Relaxed structures: P63/mmc V2AlC(0001) on P63/mmc LiNbO2(0001)

2 cells of V2AlC(0001) on 2 of LiNbO2(0001), with [11-20] along [2-1-10]; the film is strained by +0.6% and +0.6% in the plane and −0.4% along its normal. The learned potential PET-MAD placed the film on the substrate, for up to three pairs of terminations. DFT then relaxed up to 6 Å on each side of the interface, with the rest of the substrate held and the rest of the film rigid, and the same atoms of each slab alone.

The interface (4 Al, 4 C, 8 Li, 8 Nb, 16 O and 8 V atoms), relaxed in r2SCAN+rVV10:
48
Lattice="-1.4481 2.5081 0 -4.3442 -2.5081 0 0 0 48" pbc="T T F"
Li -5.748 0.023 7.19
O -1.418 0.852 8.024
O -4.363 0.823 8.097
Nb -2.906 1.666 9.348
Nb -4.331 -0.831 9.41
O -4.328 0.844 10.722
O -1.46 0.829 10.687
Li -2.884 0.005 11.954
Li -1.448 2.502 11.961
O -4.344 -0.836 13.225
O -1.448 -0.836 13.225
Nb -2.896 -1.672 14.549
Nb -1.448 0.836 14.549
O -4.344 -0.836 15.872
O -1.448 -0.836 15.872
Li -2.896 0 17.14
Li 0 0 17.14
O -2.896 -1.672 18.408
O -1.448 0.836 18.408
Nb -4.344 -0.836 19.732
Nb -1.448 -0.836 19.732
O -2.896 -1.672 21.056
O -1.448 0.836 21.056
Li -2.904 -0.005 22.328
Li -0.025 -0.014 22.331
O -4.389 -0.861 23.586
O -1.473 -0.85 23.608
Nb -2.94 -1.697 24.892
Nb -1.476 0.821 24.944
O -1.526 -0.88 26.218
O -4.352 -0.84 26.157
Li -2.971 -0.041 27.306
V -4.749 -1.063 29.876
V -1.845 -1.059 29.926
C -3.309 -1.904 30.94
C -1.851 0.61 30.971
V -3.315 -0.235 32.092
V -0.407 -0.228 32.088
Al -4.754 -1.065 34.252
Al -1.857 -1.065 34.252
V -3.306 -0.231 36.395
V -0.41 -0.232 36.395
C -3.307 -1.903 37.52
C -1.859 0.605 37.52
V -4.756 -1.068 38.636
V -1.859 -1.068 38.636
Al -3.314 -0.232 40.837
Al -0.418 -0.232 40.837

The strained slab of P63/mmc V2AlC(0001) alone (4 Al, 4 C and 8 V atoms), relaxed in r2SCAN+rVV10:
16
Lattice="-1.4481 2.5081 0 -4.3442 -2.5081 0 0 0 24" pbc="T T F"
V -4.82 -1.102 6.533
V -1.923 -1.102 6.533
C -3.375 -1.94 7.566
C -1.927 0.568 7.566
V -3.376 -0.269 8.708
V -0.48 -0.269 8.708
Al -4.821 -1.103 10.872
Al -1.925 -1.103 10.872
V -3.374 -0.269 13.015
V -0.478 -0.269 13.015
C -3.375 -1.941 14.14
C -1.927 0.567 14.14
V -4.823 -1.106 15.256
V -1.927 -1.106 15.256
Al -3.382 -0.27 17.457
Al -0.485 -0.27 17.457

The interface (4 Al, 4 C, 8 Li, 8 Nb, 16 O and 8 V atoms), relaxed in r2SCAN+rVV10:
48
Lattice="-1.4481 2.5081 0 -4.3442 -2.5081 0 0 0 48" pbc="T T F"
Li -5.748 0.023 7.264
O -1.418 0.852 8.098
O -4.363 0.823 8.171
Nb -2.906 1.666 9.422
Nb -4.331 -0.831 9.484
O -4.328 0.844 10.796
O -1.46 0.829 10.761
Li -2.884 0.005 12.028
Li -1.448 2.502 12.035
O -4.344 -0.836 13.299
O -1.448 -0.836 13.299
Nb -2.896 -1.672 14.623
Nb -1.448 0.836 14.623
O -4.344 -0.836 15.947
O -1.448 -0.836 15.947
Li -2.896 0 17.214
Li 0 0 17.214
O -2.896 -1.672 18.482
O -1.448 0.836 18.482
Nb -4.344 -0.836 19.806
Nb -1.448 -0.836 19.806
O -2.896 -1.672 21.13
O -1.448 0.836 21.13
Li -2.894 0.002 22.398
Li -0.015 -0.008 22.401
O -4.366 -0.848 23.645
O -1.449 -0.836 23.666
Nb -2.915 -1.683 24.949
Nb -1.452 0.834 25.001
O -4.324 -0.824 26.221
O -1.499 -0.865 26.279
Li -2.942 -0.027 27.344
Al -4.63 -1.012 29.943
Al -3.237 1.465 29.989
V -3.21 -0.194 32.132
V -1.762 2.315 32.104
C -4.663 0.64 33.229
C -1.761 0.643 33.225
V -4.665 -1.034 34.338
V -3.213 1.477 34.341
Al -3.212 -0.195 36.484
Al -1.764 2.313 36.484
V -4.663 -1.031 38.633
V -3.215 1.477 38.633
C -4.661 0.643 39.757
C -1.765 0.643 39.757
V -3.21 -0.193 40.814
V -1.762 2.315 40.814

The strained slab of P63/mmc V2AlC(0001) alone (4 Al, 4 C and 8 V atoms), relaxed in r2SCAN+rVV10:
16
Lattice="-1.4481 2.5081 0 -4.3442 -2.5081 0 0 0 24" pbc="T T F"
Al -4.673 -1.04 6.611
Al -3.225 1.468 6.611
V -3.226 -0.205 8.758
V -1.778 2.303 8.758
C -4.675 0.63 9.871
C -1.779 0.63 9.871
V -4.678 -1.044 10.981
V -3.23 1.464 10.981
Al -3.227 -0.206 13.127
Al -1.779 2.302 13.127
V -4.678 -1.042 15.276
V -3.23 1.466 15.276
C -4.676 0.632 16.4
C -1.779 0.632 16.4
V -3.225 -0.204 17.456
V -1.777 2.304 17.456
